Relaxed surfaces of BO2H (Cc)

Miller indices refer to the conventional cell with roughly a = 5.8 Å, b = 5.9 Å, c = 4.2 Å, beta = 127.9°. A slab's termination, or an adsorbate's site, needn't be the most stable one. Unless it was free, the lattice is the bulk crystal's, which may come from another functional.

A (150) slab (18 B, 18 H and 36 O atoms), relaxed in r2SCAN with the first 32 atoms held:
72
Lattice="4.1865 0 0 0.5709 11.8536 0 0 0 25.7611" pbc="T T F"
B 1.741 2.103 10.889
O 1.847 6.657 10.991
O 0.363 1.934 11.062
B 3.226 6.888 11.062
O 3.518 8.424 11.127
H 4.189 10.937 11.1
H 4.494 8.588 11.187
O 3.214 10.821 11.231
B 2.921 9.504 12.023
O 2.456 2.205 12.125
B 3.835 2.436 12.196
H 0.612 6.484 12.234
O 1.543 9.335 12.196
O 4.127 3.972 12.262
H 0.916 4.136 12.321
O 3.823 6.369 12.365
B 3.53 5.052 13.158
O 2.151 4.883 13.33
O 3.636 9.606 13.259
B 0.828 9.837 13.33
H 1.221 2.032 13.369
O 1.121 11.373 13.396
O 0.245 1.916 13.499
H 2.096 11.537 13.455
B 4.139 0.599 14.292
O 4.245 5.153 14.394
O 2.76 0.43 14.465
B 1.437 5.385 14.465
O 1.73 6.921 14.53
H 2.4 9.433 14.503
H 2.705 7.084 14.59
O 1.425 9.318 14.634
H 0.891 2.887 6.331
O 4.112 2.909 6.328
B 3.607 3.343 7.492
O 2.25 3.472 7.597
O 1.072 10.168 7.612
H 2.04 10.208 7.658
O 4.325 3.69 8.629
B 1.515 3.84 8.713
B 0.536 10.717 8.724
O 1.737 5.57 8.842
O 3.366 10.833 8.808
H 2.708 5.748 8.913
O 1.253 11.161 9.825
B 1.119 6.213 9.935
O 3.963 6.348 9.921
B 2.646 11.354 9.925
O 2.364 1.039 9.983
O 2.051 3.452 10.036
H 3.024 3.578 10.023
H 3.339 1.176 10.144
O 0.648 0.683 15.49
B 1.143 8.021 15.465
O 3.942 7.869 15.609
B 2.033 0.781 15.687
O 2.314 2.496 15.673
H 2.957 5.003 15.72
H 3.286 2.599 15.776
O 1.987 4.9 15.761
B 1.743 3.483 16.607
O 1.869 8.094 16.655
O 0.355 3.384 16.767
B 3.226 8.065 16.803
H 3.431 0.235 16.936
O 2.468 0.272 16.896
O 2.468 3.661 17.797
B 3.825 3.58 17.946
H 0.521 8.186 18.041
O 3.742 8.193 18.028
H 1.124 3.685 19.162
O 4.343 3.721 19.175

A (010) slab (8 B, 8 H and 16 O atoms), relaxed in r2SCAN:
32
Lattice="4.1865 0 0 -0.6089 4.5947 0 0 0 23.7884" pbc="T T F"
O 0.063 4.547 6.491
H -0.39 3.721 6.693
B 1.829 0.087 7.167
O 2.319 1.428 7.203
H 3.289 1.458 7.444
O 1.966 3.758 7.786
B 1.668 2.45 8.306
O 0.288 2.147 8.419
O 2.376 2.189 9.525
B 3.756 2.392 9.643
O -0.108 3.842 10.093
H 0.868 3.96 10.247
H 1.146 1.687 10.667
O 0.171 1.548 10.776
B 4.07 0.083 11.215
O 2.082 4.466 11.345
O -0.011 4.466 12.443
B 1.977 0.083 12.573
O 2.264 1.548 13.012
H 3.239 1.687 13.121
H 2.961 3.96 13.541
O 1.985 3.842 13.695
B 1.662 2.392 14.146
O 0.283 2.189 14.263
O 2.381 2.147 15.369
B 3.761 2.45 15.483
O -0.127 3.758 16.002
H 1.195 1.458 16.344
B 3.922 0.087 16.621
O 0.226 1.428 16.585
H 1.704 3.721 17.095
O 2.156 4.547 17.297
